Relaxed structures from a DFT study of these cases:
- MoCl5 adsorbed on a full inhibitor layer of (dimethylamino)trimethylsilane (bound by SiMe3(NMe2) + H* → SiC3H9* + C2H7N; 3.0 per nm²) on hydroxylated monoclinic ZrO2(-111), with 4.5 bridging OH per nm²
- the reaction O-[C3H9Si]* + MoCl5 → O-MoCl4* + [C3H9Si]Cl at a full inhibitor layer of (dimethylamino)trimethylsilane (bound by SiMe3(NMe2) + H* → SiC3H9* + C2H7N; 3.0 per nm²) on hydroxylated monoclinic ZrO2(-111), with 4.5 bridging OH per nm²
- the reaction MoCl5 → MoCl4* + Cl* at a full inhibitor layer of (dimethylamino)trimethylsilane (bound by SiMe3(NMe2) + H* → SiC3H9* + C2H7N; 3.0 per nm²) on hydroxylated monoclinic ZrO2(-111), with 4.5 bridging OH per nm²
- the reaction O-H* + MoCl5 → O-MoCl4* + HCl at a full inhibitor layer of (dimethylamino)trimethylsilane (bound by SiMe3(NMe2) + H* → SiC3H9* + C2H7N; 3.0 per nm²) on hydroxylated monoclinic ZrO2(-111), with 4.5 bridging OH per nm²
- MoCl5 adsorbed on a full inhibitor layer of (dimethylamino)trimethylsilane (bound by SiMe3(NMe2) + H* → SiC3H9* + C2H7N; 3.0 per nm²), less one molecule per cell, on hydroxylated monoclinic ZrO2(-111), with 4.5 bridging OH per nm²
- the reaction O-H* + MoCl5 → O-MoCl4* + HCl at a full inhibitor layer of (dimethylamino)trimethylsilane (bound by SiMe3(NMe2) + H* → SiC3H9* + C2H7N; 3.0 per nm²), less one molecule per cell, on hydroxylated monoclinic ZrO2(-111), with 4.5 bridging OH per nm²
- the reaction MoCl5 → MoCl4* + Cl* at a full inhibitor layer of (dimethylamino)trimethylsilane (bound by SiMe3(NMe2) + H* → SiC3H9* + C2H7N; 3.0 per nm²), less one molecule per cell, on hydroxylated monoclinic ZrO2(-111), with 4.5 bridging OH per nm²
- the reaction O-[C3H9Si]* + MoCl5 → O-MoCl4* + [C3H9Si]Cl at a full inhibitor layer of (dimethylamino)trimethylsilane (bound by SiMe3(NMe2) + H* → SiC3H9* + C2H7N; 3.0 per nm²), less one molecule per cell, on hydroxylated monoclinic ZrO2(-111), with 4.5 bridging OH per nm²

They can include metastable forms and reference structures, such as a clean host or a free molecule. Learned potentials proposed many of the starting structures, and made any amorphous part.

A slab (C12Cl5H44MoO78Si4Zr36, net moment 1 μB), relaxed in r2SCAN+rVV10 with the first 45 atoms held:
180
Lattice="11.9703 0 0 -4.9808 11.1149 0 0 0 30" pbc="T T F"
H 0.136 2.003 6.001
H 6.455 5.707 6.001
H 0.808 9.414 6
H 7.439 2.711 6.131
H 1.79 6.416 6.131
H -3.862 10.115 6.135
O -0.314 2.757 6.399
O 6.005 6.461 6.4
O 0.357 10.167 6.4
O 7.946 3.331 6.665
O 2.297 7.037 6.664
O -3.355 10.739 6.665
O 10.665 0.424 7.316
O 5.014 4.129 7.315
O -0.636 7.834 7.316
O 4.149 0.677 7.63
O 8.146 0.699 7.563
Zr 9.684 2.355 7.648
O -1.501 4.382 7.631
O 2.496 4.404 7.561
Zr 4.033 6.059 7.648
O -3.155 8.109 7.562
O 4.819 8.087 7.63
Zr -1.617 9.764 7.648
Zr 3.741 2.632 8.046
Zr -1.91 6.337 8.046
Zr 4.411 10.042 8.046
Zr 6.226 0.108 8.101
Zr 0.575 3.813 8.1
Zr 6.894 7.518 8.101
O 1.751 2.014 8.175
O 8.07 5.719 8.178
O 2.42 9.424 8.178
Zr 0.501 0.4 8.405
Zr 6.821 4.106 8.405
Zr 1.17 7.811 8.405
O 5.89 2.14 8.743
O 0.24 5.845 8.743
O 6.559 9.55 8.743
O -0.659 2.231 9.026
O 5.661 5.936 9.027
O 0.01 9.641 9.027
O 8.57 3.07 9.241
O 2.919 6.775 9.241
O -2.731 10.48 9.241
O 3.793 3.033 9.985
O -1.861 6.714 9.992
O 4.478 10.438 9.985
O 6.681 0.179 10.306
O 1.025 3.891 10.304
O 7.354 7.599 10.317
O 0.25 0.314 10.544
O 6.569 4.029 10.536
O 0.911 7.727 10.542
Zr 5.552 2.039 10.85
Zr -0.098 5.734 10.857
Zr 6.223 9.439 10.857
O 4.251 0.476 11.027
O -1.407 4.164 11.048
O 4.911 7.875 11.016
Zr -0.254 2.323 11.144
Zr 6.048 6.039 11.131
Zr 0.395 9.74 11.154
Zr 8.62 3.537 11.273
Zr 2.959 7.253 11.272
Zr -2.677 10.974 11.257
O 4.103 5.457 11.438
O -1.564 9.143 11.411
O 9.765 1.721 11.451
Zr 8.425 0.157 11.572
Zr 2.767 3.882 11.597
Zr -2.867 7.568 11.596
O 1.818 1.884 11.89
O 8.104 5.558 11.908
O 2.459 9.279 11.892
O 7.302 1.985 12.063
O 1.643 5.698 12.074
O -3.993 9.4 12.105
O 4.567 2.994 12.429
O -1.116 6.623 12.46
O 5.176 10.261 12.452
O -0.142 2.881 13.134
O 6.161 6.611 13.152
O 0.433 10.193 13.167
O -2.283 11.084 13.396
O 8.934 3.621 13.469
O 3.294 7.347 13.467
O 8.13 0.059 13.689
O 2.477 3.79 13.722
O -3.186 7.478 13.72
O 0.193 0.233 14.01
Zr 2.189 9.189 14.037
Zr 1.57 1.745 14.074
Zr 7.863 5.47 14.057
O 0.897 7.63 14.302
Zr -3.559 9.539 14.305
Zr 7.704 2.011 14.38
Zr 4.583 3.329 14.383
Zr 2.081 5.802 14.415
Zr -1.093 7.01 14.422
Zr 5.249 10.74 14.389
O 5.703 1.474 14.473
O 6.617 3.871 14.452
Zr -1.225 3.586 14.623
O 0.099 5.205 14.665
Zr 5.091 7.307 14.665
Zr -0.628 11.009 14.712
O 6.508 8.99 14.832
O 9.843 1.649 14.889
O 4.188 5.382 14.884
O -1.514 9.002 14.912
O 3.359 1.829 15.145
O -2.361 5.408 15.137
O 4.001 9.13 15.095
O 0.434 2.622 15.7
O 6.737 6.289 15.729
O 1.148 10.146 15.703
O -3.04 10.849 15.911
H 1.654 10.877 16.107
H 0.954 3.127 16.333
O 7.609 1.555 16.378
O 2.118 6.205 16.397
H -0.58 7.908 16.777
H -1.041 6.161 16.928
H 10.618 0.145 17.027
H 6.098 3.354 17.012
H 4.52 4.23 17.061
H 9.288 3.863 17.169
H 10.7 2.769 17.271
Si 6.375 5.854 17.29
H 4.173 7.034 17.304
H 4.218 10.205 17.298
C -0.504 6.997 17.386
C 5.54 4.183 17.458
Si -2.803 10.885 17.531
H 4.497 0.754 17.554
H -0.395 10.093 17.586
C 4.743 11.098 17.646
Si 8.616 1.505 17.665
C 9.731 3.022 17.712
Si 1.29 6.592 17.747
H 5.493 8.16 17.717
H -3.149 8.455 17.74
H 8.801 6.038 17.766
C 5.132 7.135 17.83
H 2.04 8.932 17.845
C -0.968 10.957 17.93
H 0.373 1.41 18.083
H 1.97 2.175 18.084
H 7.346 9.337 18.138
H -1.036 7.226 18.314
C -3.538 9.335 18.257
C 1.421 1.268 18.35
C 7.901 5.887 18.364
H 5.452 3.96 18.527
H 0.712 4.295 18.485
C 1.95 8.131 18.584
H 9.929 3.381 18.726
H 5.118 10.883 18.652
H 8.015 4.953 18.916
C 1.327 5.107 18.886
H 4.897 6.991 18.889
H 2.347 4.727 18.991
H -0.854 10.988 19.019
H 7.843 6.697 19.092
H 2.915 8.008 19.071
H 6.919 0.549 19.192
C 7.573 1.425 19.216
H 6.94 2.311 19.313
H 1.231 8.462 19.341
H -3.317 9.221 19.322
H 1.479 1.162 19.438
H 0.947 5.334 19.886
H 8.194 1.358 20.114
Cl 4.007 2.546 20.51
Cl 6.26 4.688 21.332
Cl 3.503 6.262 21.519
Mo 4.116 4.168 22.026
Cl 1.951 3.731 22.689
Cl 4.852 3.832 24.104

A slab (C12Cl5H44MoO78Si4Zr36, net moment 1 μB), relaxed in r2SCAN+rVV10 with the first 45 atoms held:
180
Lattice="11.9703 0 0 -4.9808 11.1149 0 0 0 30" pbc="T T F"
H 0.136 2.003 6.001
H 6.455 5.707 6.001
H 0.808 9.414 6
H 7.439 2.711 6.131
H 1.79 6.416 6.131
H -3.862 10.115 6.135
O -0.314 2.757 6.399
O 6.005 6.461 6.4
O 0.357 10.167 6.4
O 7.946 3.331 6.665
O 2.297 7.037 6.664
O -3.355 10.739 6.665
O 10.665 0.424 7.316
O 5.014 4.129 7.315
O -0.636 7.834 7.316
O 4.149 0.677 7.63
O 8.146 0.699 7.563
Zr 9.684 2.355 7.648
O -1.501 4.382 7.631
O 2.496 4.404 7.561
Zr 4.033 6.059 7.648
O -3.155 8.109 7.562
O 4.819 8.087 7.63
Zr -1.617 9.764 7.648
Zr 3.741 2.632 8.046
Zr -1.91 6.337 8.046
Zr 4.411 10.042 8.046
Zr 6.226 0.108 8.101
Zr 0.575 3.813 8.1
Zr 6.894 7.518 8.101
O 1.751 2.014 8.175
O 8.07 5.719 8.178
O 2.42 9.424 8.178
Zr 0.501 0.4 8.405
Zr 6.821 4.106 8.405
Zr 1.17 7.811 8.405
O 5.89 2.14 8.743
O 0.24 5.845 8.743
O 6.559 9.55 8.743
O -0.659 2.231 9.026
O 5.661 5.936 9.027
O 0.01 9.641 9.027
O 8.57 3.07 9.241
O 2.919 6.775 9.241
O -2.731 10.48 9.241
O 3.793 3.035 9.986
O -1.859 6.718 9.993
O 4.48 10.445 9.98
O 6.68 0.182 10.303
O 1.026 3.892 10.304
O 7.354 7.597 10.315
O 0.25 0.315 10.544
O 6.571 4.031 10.535
O 0.909 7.726 10.541
Zr 5.551 2.042 10.85
Zr -0.1 5.734 10.86
Zr 6.224 9.438 10.854
O 4.249 0.477 11.027
O -1.409 4.165 11.039
O 4.911 7.873 11.011
Zr -0.252 2.323 11.146
Zr 6.047 6.04 11.133
Zr 0.396 9.739 11.145
Zr 8.621 3.542 11.272
Zr 2.959 7.251 11.271
Zr -2.679 10.976 11.26
O 4.103 5.457 11.439
O -1.561 9.144 11.418
O 9.769 1.724 11.463
Zr 8.424 0.158 11.564
Zr 2.765 3.882 11.601
Zr -2.868 7.569 11.597
O 1.821 1.885 11.89
O 8.104 5.562 11.914
O 2.46 9.279 11.883
O 7.305 1.99 12.062
O 1.643 5.698 12.076
O -3.994 9.397 12.1
O 4.571 2.999 12.429
O 5.16 10.245 12.439
O -1.124 6.62 12.467
O -0.121 2.926 13.127
O 6.162 6.613 13.157
O 0.442 10.205 13.153
O -2.287 11.083 13.403
O 8.944 3.63 13.471
O 3.292 7.344 13.467
O 8.137 0.065 13.68
O 2.481 3.787 13.727
O -3.181 7.493 13.726
O 0.174 0.244 13.932
Zr 2.198 9.188 14.029
Zr 1.573 1.748 14.079
Zr 7.867 5.479 14.064
O 0.881 7.649 14.271
Zr -3.574 9.556 14.302
Zr 7.715 2.018 14.373
Zr 4.586 3.33 14.384
Zr 2.073 5.806 14.424
Zr -1.099 7.03 14.429
Zr 5.249 10.745 14.369
O 5.722 1.483 14.463
O 6.627 3.877 14.462
Zr -1.218 3.596 14.614
O 0.099 5.227 14.671
Zr 5.083 7.307 14.667
Zr -0.596 11.016 14.689
O 6.497 9.001 14.822
O 9.846 1.659 14.896
O 4.189 5.377 14.885
O -1.545 9.041 14.964
O 3.379 1.805 15.127
O -2.359 5.422 15.145
O 4.001 9.136 15.088
O 0.434 2.638 15.686
O 6.738 6.295 15.737
O 1.169 10.157 15.683
O -3.229 10.93 15.917
H 1.676 10.894 16.08
O 7.611 1.511 16.368
H 0.339 2.009 16.409
O 2.153 6.34 16.368
H -0.621 7.878 16.818
H 10.674 0.169 16.962
H 6.138 3.346 17.024
H 4.543 4.186 17.032
H -0.936 6.103 16.985
H 9.152 3.866 17.226
H 4.154 7.063 17.167
Si 6.348 5.854 17.288
H 4.315 10.195 17.282
H 4.44 0.816 17.398
H 10.644 2.916 17.37
C -0.462 6.981 17.433
C 5.553 4.163 17.456
H -0.449 10.15 17.469
Si -2.854 10.935 17.511
C 4.818 11.111 17.603
Si 8.619 1.465 17.652
Si 1.37 6.723 17.749
H -3.086 8.499 17.75
H 2.006 9.105 17.716
C 9.634 3.048 17.77
H 8.765 6.015 17.828
C 5.062 7.113 17.783
H 5.441 8.138 17.778
C -1.004 11.026 17.812
H 1.815 2.24 17.999
H 7.367 9.312 18.134
C -3.518 9.364 18.26
C 1.404 1.307 18.393
H 0.312 1.36 18.359
C 7.841 5.95 18.407
H -0.994 7.177 18.369
H 5.431 3.936 18.521
C 1.964 8.337 18.492
H 1.109 4.409 18.577
H 5.222 10.924 18.603
H 9.759 3.396 18.798
H 4.701 6.899 18.793
H -0.835 11.086 18.893
C 1.571 5.321 18.967
H 7.793 6.835 19.043
H 2.941 8.276 18.972
H 7.911 5.076 19.057
H 7.015 0.334 19.156
C 7.586 1.266 19.197
H 2.627 5.104 19.153
H 1.245 8.669 19.247
H 6.874 2.087 19.309
H -3.296 9.268 19.326
H 1.676 1.259 19.452
H 1.105 5.551 19.928
H 8.209 1.235 20.095
Cl 5.543 9.136 20.791
Cl 5.613 5.283 21.219
Cl 3.234 7.264 21.898
Mo 5.525 7.336 22.121
Cl 7.832 7.375 22.103
Cl 5.424 7.541 24.325

A slab (C12H44O78Si4Zr36), relaxed in r2SCAN+rVV10 with the first 45 atoms held:
174
Lattice="11.9703 0 0 -4.9808 11.1149 0 0 0 27.5" pbc="T T F"
H 0.136 2.003 6.001
H 6.455 5.707 6.001
H 0.808 9.414 6
H 7.439 2.711 6.131
H 1.79 6.416 6.131
H -3.862 10.115 6.135
O -0.314 2.757 6.399
O 6.005 6.461 6.4
O 0.357 10.167 6.4
O 7.946 3.331 6.665
O 2.297 7.037 6.664
O -3.355 10.739 6.665
O 10.665 0.424 7.316
O 5.014 4.129 7.315
O -0.636 7.834 7.316
O 4.149 0.677 7.63
O 8.146 0.699 7.563
Zr 9.684 2.355 7.648
O -1.501 4.382 7.631
O 2.496 4.404 7.561
Zr 4.033 6.059 7.648
O -3.155 8.109 7.562
O 4.819 8.087 7.63
Zr -1.617 9.764 7.647
Zr 3.741 2.632 8.046
Zr -1.91 6.337 8.046
Zr 4.411 10.042 8.046
Zr 6.226 0.108 8.101
Zr 0.575 3.813 8.1
Zr 6.894 7.518 8.101
O 1.751 2.014 8.175
O 8.07 5.719 8.178
O 2.42 9.424 8.178
Zr 0.501 0.4 8.405
Zr 6.821 4.106 8.405
Zr 1.17 7.811 8.405
O 5.89 2.14 8.743
O 0.24 5.845 8.743
O 6.559 9.55 8.743
O -0.659 2.231 9.026
O 5.661 5.936 9.027
O 0.01 9.641 9.027
O 8.57 3.07 9.241
O 2.919 6.775 9.241
O -2.731 10.48 9.241
O 3.797 3.039 9.986
O -1.855 6.725 9.989
O 4.476 10.449 9.985
O 6.683 0.183 10.305
O 1.029 3.889 10.303
O 7.353 7.602 10.31
O 0.249 0.314 10.543
O 6.568 4.03 10.537
O 0.912 7.729 10.542
Zr 5.556 2.038 10.852
Zr -0.098 5.732 10.856
Zr 6.218 9.44 10.856
O 4.249 0.472 11.009
O -1.409 4.167 11.037
O 4.905 7.873 10.995
Zr -0.253 2.321 11.143
Zr 6.048 6.04 11.128
Zr 0.396 9.748 11.149
Zr 8.617 3.541 11.272
Zr 2.96 7.252 11.267
Zr -2.677 10.977 11.26
O -1.552 9.146 11.43
O 9.768 1.725 11.457
O 4.108 5.449 11.453
Zr 8.424 0.167 11.582
Zr 2.766 3.87 11.6
Zr -2.87 7.572 11.589
O 1.822 1.878 11.891
O 8.11 5.57 11.898
O 2.453 9.287 11.885
O 7.304 1.989 12.059
O 1.644 5.693 12.075
O -3.99 9.399 12.095
O 4.548 2.942 12.443
O -1.117 6.62 12.459
O 5.157 10.243 12.451
O -0.118 2.915 13.118
O 6.183 6.661 13.13
O 0.467 10.266 13.17
O 3.291 7.355 13.448
O -2.267 11.083 13.403
O 8.945 3.647 13.459
O 8.132 0.081 13.717
O 2.477 3.788 13.732
O -3.172 7.494 13.718
O 0.194 0.235 13.936
Zr 7.872 5.491 14.049
Zr 2.214 9.195 14.021
Zr 1.566 1.741 14.083
O 6.59 3.912 14.303
O 0.9 7.635 14.284
Zr -3.559 9.55 14.301
Zr 7.732 2.069 14.414
Zr 4.587 3.341 14.388
Zr 2.078 5.804 14.397
Zr -1.091 7.022 14.416
Zr 5.261 10.75 14.383
O 5.755 1.507 14.626
Zr -1.221 3.598 14.596
Zr 5.096 7.315 14.64
O 0.1 5.22 14.667
Zr -0.602 11.022 14.708
O 9.892 1.643 14.807
O 6.517 9.001 14.839
O 4.185 5.397 14.856
O -1.525 9.025 14.956
O 3.363 1.815 15.134
O -2.352 5.423 15.139
O 4.002 9.111 15.086
O 0.396 2.625 15.705
O 6.708 6.273 15.713
O 1.154 10.102 15.683
O -3.148 10.9 15.903
H 0.921 3.124 16.339
O 7.915 2.33 16.413
O 2.115 6.192 16.392
H 1.132 9.626 16.517
H -0.677 7.815 16.816
H 4.136 10.538 16.827
H 5.928 3.368 16.907
H 10.632 0.4 16.954
H 4.372 4.305 17.021
H -1.009 6.065 17.047
Si 6.309 5.822 17.261
H 4.175 7.095 17.288
C 9.666 0.163 17.419
H 4.585 0.503 17.373
C 5.393 4.19 17.397
C -0.495 6.939 17.456
Si -2.852 10.978 17.507
H -0.62 9.861 17.628
Si 8.679 1.739 17.73
H -1.379 3.362 17.668
H 8.654 5.306 17.721
Si 1.337 6.642 17.746
H 5.542 8.166 17.688
H 2.579 8.831 17.676
C 5.133 7.161 17.819
H -3.417 8.613 17.782
H 2.198 2.294 17.938
C -1.011 10.851 17.863
H 0.536 1.69 18.1
C 1.583 1.462 18.296
C 7.849 5.766 18.295
C -3.692 9.525 18.318
H 7.191 9.623 18.264
C 9.932 2.945 18.437
H -0.995 7.175 18.401
C 2.029 8.26 18.43
H 4.909 10.789 18.373
H 5.31 3.908 18.451
H 8.175 6.763 18.591
H 6.73 0.552 18.673
H 0.973 4.389 18.743
H 1.231 8.893 18.83
H 4.884 7.043 18.877
H -0.852 11.011 18.934
C 7.408 1.328 19.037
H 9.481 3.778 18.972
C 1.5 5.301 19.037
H 10.578 2.412 19.141
H 2.55 5.04 19.196
H 7.691 5.179 19.203
H 2.733 8.085 19.245
H 6.804 2.198 19.302
H 1.722 1.404 19.38
H -3.414 9.4 19.367
H 7.882 0.955 19.949
H 1.085 5.621 19.997

A slab (C12H44O78Si4Zr36), relaxed in r2SCAN+rVV10 with the first 45 atoms held:
174
Lattice="11.9703 0 0 -4.9808 11.1149 0 0 0 27.5" pbc="T T F"
H 0.136 2.003 6.001
H 6.455 5.707 6.001
H 0.808 9.414 6
H 7.439 2.711 6.131
H 1.79 6.416 6.131
H -3.862 10.115 6.135
O -0.314 2.757 6.399
O 6.005 6.461 6.4
O 0.357 10.167 6.4
O 7.946 3.331 6.665
O 2.297 7.037 6.664
O -3.355 10.739 6.665
O 10.665 0.424 7.316
O 5.014 4.129 7.315
O -0.636 7.834 7.316
O 4.149 0.677 7.63
O 8.146 0.699 7.563
Zr 9.684 2.355 7.648
O -1.501 4.382 7.631
O 2.496 4.404 7.561
Zr 4.033 6.059 7.648
O -3.155 8.109 7.562
O 4.819 8.087 7.63
Zr -1.617 9.764 7.647
Zr 3.741 2.632 8.046
Zr -1.91 6.337 8.046
Zr 4.411 10.042 8.046
Zr 6.226 0.108 8.101
Zr 0.575 3.813 8.1
Zr 6.894 7.518 8.101
O 1.751 2.014 8.175
O 8.07 5.719 8.178
O 2.42 9.424 8.178
Zr 0.501 0.4 8.405
Zr 6.821 4.106 8.405
Zr 1.17 7.811 8.405
O 5.89 2.14 8.743
O 0.24 5.845 8.743
O 6.559 9.55 8.743
O -0.659 2.231 9.026
O 5.661 5.936 9.027
O 0.01 9.641 9.027
O 8.57 3.07 9.241
O 2.919 6.775 9.241
O -2.731 10.48 9.241
O 3.798 3.038 9.981
O -1.862 6.714 9.989
O 4.469 10.431 9.997
O 6.684 0.175 10.311
O 1.026 3.889 10.3
O 7.355 7.604 10.315
O 0.247 0.31 10.544
O 6.566 4.024 10.537
O 0.918 7.737 10.542
Zr -0.096 5.733 10.849
Zr 5.558 2.032 10.851
Zr 6.219 9.441 10.861
O 4.248 0.469 11.019
O 4.908 7.88 11.016
Zr -0.26 2.323 11.134
O -1.403 4.164 11.061
Zr 6.054 6.035 11.128
Zr 0.395 9.747 11.163
Zr 8.614 3.527 11.276
Zr 2.96 7.258 11.274
Zr -2.676 10.966 11.254
O 9.759 1.717 11.433
O 4.111 5.453 11.45
O -1.564 9.143 11.406
Zr 8.422 0.163 11.602
Zr 2.773 3.883 11.581
Zr -2.871 7.569 11.595
O 1.812 1.878 11.878
O 8.116 5.552 11.898
O 2.459 9.285 11.914
O 7.299 1.975 12.063
O 1.646 5.703 12.061
O -3.995 9.401 12.123
O 4.538 2.933 12.432
O -1.097 6.648 12.438
O 5.206 10.294 12.477
O -0.171 2.804 13.139
O 6.18 6.65 13.12
O 0.453 10.223 13.181
O -2.297 11.068 13.395
O 8.95 3.597 13.47
O 3.273 7.362 13.465
O 8.12 0.075 13.741
O 2.47 3.796 13.697
O -3.192 7.448 13.71
Zr 1.569 1.761 14.039
Zr 7.866 5.463 14.046
Zr 2.184 9.198 14.051
O 0.254 0.207 14.207
O 6.567 3.893 14.232
Zr -3.514 9.511 14.326
Zr 7.707 2.06 14.442
Zr 4.579 3.342 14.374
Zr 2.081 5.782 14.412
Zr -1.088 6.956 14.4
O 0.93 7.603 14.43
Zr 5.264 10.725 14.423
Zr -1.236 3.547 14.635
O 0.09 5.156 14.569
Zr 5.103 7.316 14.629
O 5.742 1.475 14.659
Zr -0.658 11.015 14.738
O 4.185 5.397 14.837
O -1.476 8.93 14.827
O 9.871 1.595 14.931
O 6.536 8.958 14.852
O 3.342 1.832 15.086
O -2.355 5.381 15.131
O 4.008 9.125 15.095
O 0.473 2.663 15.722
O 6.701 6.243 15.69
O 1.009 10.045 15.777
O -2.687 10.716 15.979
H 1.004 3.318 16.194
H 0.727 9.271 16.28
O 7.834 2.533 16.398
O 2.057 5.879 16.437
H 5.801 3.457 16.921
H -0.737 7.513 16.933
H 4.279 4.447 17.024
H -1.084 5.76 16.989
Si 6.257 5.885 17.248
H 4.14 7.249 17.204
H 2.854 10.739 17.207
H 4.613 10.926 17.181
H -0.215 0.697 17.252
C 5.289 4.293 17.412
H -1.155 2.646 17.484
C -0.566 6.578 17.489
H 2.554 2.333 17.608
H 5.539 8.273 17.603
H 6.784 10.074 17.609
Si -2.913 10.993 17.583
C 8.683 0.096 17.709
C 5.104 7.278 17.728
Si 8.433 1.948 17.807
Si 1.253 6.251 17.806
H 3.997 1.393 17.941
H 8.519 5.216 17.888
H 2.206 8.572 17.886
C -4.749 11.039 17.881
C 2.92 1.448 18.127
C 10.046 2.799 18.245
C 7.785 5.911 18.297
H 8.231 6.908 18.279
H -2.539 8.633 18.272
H 9.921 3.871 18.408
H -1.078 6.734 18.443
H -1.061 9.577 18.448
H 5.189 4.006 18.462
H 0.879 3.93 18.639
C 1.883 7.823 18.613
C -2.148 9.605 18.576
H 3.785 10.773 18.709
H 4.844 7.171 18.785
H -0.04 0.129 18.919
H 6.27 1.787 19.038
C 1.382 4.829 19.009
H 2.782 1.598 19.202
C 7.25 2.232 19.229
H 10.448 2.382 19.174
H 2.427 4.57 19.197
H 1.08 8.265 19.211
H 7.593 5.643 19.337
H 2.727 7.65 19.282
H 7.103 3.29 19.449
H -2.347 9.729 19.643
H 0.922 5.085 19.967
H 7.657 1.76 20.128

A slab (C12Cl5H44MoO78Si4Zr36, net moment 1 μB), relaxed in r2SCAN+rVV10 with the first 45 atoms held:
180
Lattice="11.9703 0 0 -4.9808 11.1149 0 0 0 30" pbc="T T F"
H 0.136 2.003 6.001
H 6.455 5.707 6.001
H 0.808 9.414 6
H 7.439 2.711 6.131
H 1.79 6.416 6.131
H -3.862 10.115 6.135
O -0.314 2.757 6.399
O 6.005 6.461 6.4
O 0.357 10.167 6.4
O 7.946 3.331 6.665
O 2.297 7.037 6.664
O -3.355 10.739 6.665
O 10.665 0.424 7.316
O 5.014 4.129 7.315
O -0.636 7.834 7.316
O 4.149 0.677 7.63
O 8.146 0.699 7.563
Zr 9.684 2.355 7.648
O -1.501 4.382 7.631
O 2.496 4.404 7.561
Zr 4.033 6.059 7.648
O -3.155 8.109 7.562
O 4.819 8.087 7.63
Zr -1.617 9.764 7.648
Zr 3.741 2.632 8.046
Zr -1.91 6.337 8.046
Zr 4.411 10.042 8.046
Zr 6.226 0.108 8.101
Zr 0.575 3.813 8.1
Zr 6.894 7.518 8.101
O 1.751 2.014 8.175
O 8.07 5.719 8.178
O 2.42 9.424 8.178
Zr 0.501 0.4 8.405
Zr 6.821 4.106 8.405
Zr 1.17 7.811 8.405
O 5.89 2.14 8.743
O 0.24 5.845 8.743
O 6.559 9.55 8.743
O -0.659 2.231 9.026
O 5.661 5.936 9.027
O 0.01 9.641 9.027
O 8.57 3.07 9.241
O 2.919 6.775 9.241
O -2.731 10.48 9.241
O 3.796 2.992 9.99
O -1.868 6.715 9.988
O 4.459 10.39 9.991
O 6.676 0.185 10.333
O 1.02 3.879 10.304
O 7.35 7.601 10.311
O 0.245 0.306 10.537
O 6.567 4.019 10.541
O 0.911 7.73 10.538
Zr 6.225 9.431 10.842
Zr 5.553 2.038 10.866
Zr -0.105 5.747 10.87
O 4.258 0.464 11.09
Zr -0.273 2.327 11.149
O -1.403 4.183 11.073
Zr 6.06 6.029 11.15
O 4.926 7.863 11.089
Zr 0.392 9.739 11.176
Zr 8.619 3.56 11.259
Zr 2.968 7.209 11.262
Zr -2.683 10.965 11.264
O 9.723 1.736 11.363
O 4.109 5.414 11.403
O -1.567 9.168 11.406
Zr 8.438 0.17 11.584
Zr 2.766 3.855 11.58
Zr -2.86 7.569 11.595
O 1.792 1.857 11.88
O 8.108 5.581 11.902
O 2.475 9.237 11.873
O 7.307 1.996 12.108
O 1.648 5.677 12.051
O -3.998 9.406 12.113
O -1.078 6.75 12.436
O 5.256 10.374 12.422
O 4.539 2.923 12.454
O -0.256 2.682 13.155
O 6.118 6.47 13.19
O 0.469 10.139 13.252
O 8.941 3.662 13.415
O 3.259 7.255 13.457
O -2.382 11.074 13.479
O 8.077 0.002 13.665
O 2.431 3.73 13.669
O -3.208 7.442 13.702
Zr 1.473 1.774 14.046
Zr 2.241 9.083 13.957
Zr 7.837 5.453 14.082
O 6.553 3.88 14.24
Zr 7.758 2.064 14.311
O -0.039 5.139 14.311
Zr -3.605 9.435 14.317
Zr 4.553 3.309 14.417
Zr 1.963 5.67 14.412
Zr -1.102 7.017 14.444
Zr 5.246 10.65 14.373
O 0.947 7.571 14.487
O 0.286 0.132 14.558
O 9.829 1.511 14.643
O 6.44 8.82 14.565
O 5.774 1.503 14.669
Zr -1.345 3.567 14.712
Zr 5.057 7.218 14.692
Zr -0.656 11.05 14.739
O -1.579 9.078 14.833
O 4.067 5.296 14.919
O 4.005 9.066 15.027
O 3.289 1.759 15.123
O -2.349 5.486 15.113
O 0.427 2.737 15.663
O 6.591 6.263 15.874
O 8.587 3.098 16.069
H 0.911 3.487 16.084
Cl 1.585 10.301 16.206
O 1.582 5.139 16.345
H 6.391 3.147 16.627
O -3.539 9.246 16.658
H 4.921 4.168 16.822
H -2.58 9.172 16.806
H 5.285 9.696 16.754
H 10.544 0.74 16.938
H 2.764 7.538 16.875
O -1.063 10.618 16.914
H 4.245 6.522 16.976
H 8.834 0.258 17.165
C 5.898 3.891 17.24
H -0.873 4.437 17.217
H 9.252 5.457 17.228
H 0.765 1.084 17.296
Cl -0.507 7.692 17.287
H 5.914 8.18 17.337
Si 6.741 5.552 17.407
C 9.648 0.883 17.54
C 3.349 6.856 17.503
Si 9.189 2.678 17.559
H 3.258 3.075 17.604
C 5.814 9.238 17.573
H 8.602 6.98 17.719
Si 2.221 5.392 17.845
C -1.213 3.667 17.92
C 8.502 5.902 17.864
Si 7.519 9.805 18.008
H -0.37 2.999 18.094
C 0.93 0.488 18.194
H 5.682 3.441 18.204
Mo -0.049 9.973 18.197
C 2.863 3.718 18.391
H 3.659 7.429 18.37
H 5.152 9.321 18.437
H 1.986 0.581 18.47
H 9.866 0.534 18.551
H 1.988 3.204 18.805
H -1.407 4.219 18.84
H 8.726 5.696 18.909
H 0.347 0.92 19.012
C 5.866 6.145 18.973
Cl 5.092 0.98 19.142
H 7.323 2.077 19.08
C 8.134 2.804 19.088
H 4.866 5.738 19.091
Cl 2.034 9.45 19.123
H 3.597 3.759 19.198
H 5.838 7.206 19.192
H 0.198 5.384 19.335
C 1.166 5.88 19.309
H 7.731 3.777 19.354
H 1.004 6.948 19.408
H 8.333 8.035 19.652
C 7.814 8.991 19.664
H 6.483 5.685 19.754
H 8.816 2.507 19.894
H 6.83 8.825 20.108
Cl -1.123 9.282 20.059
H 1.724 5.543 20.191
H -3.613 9.66 20.327
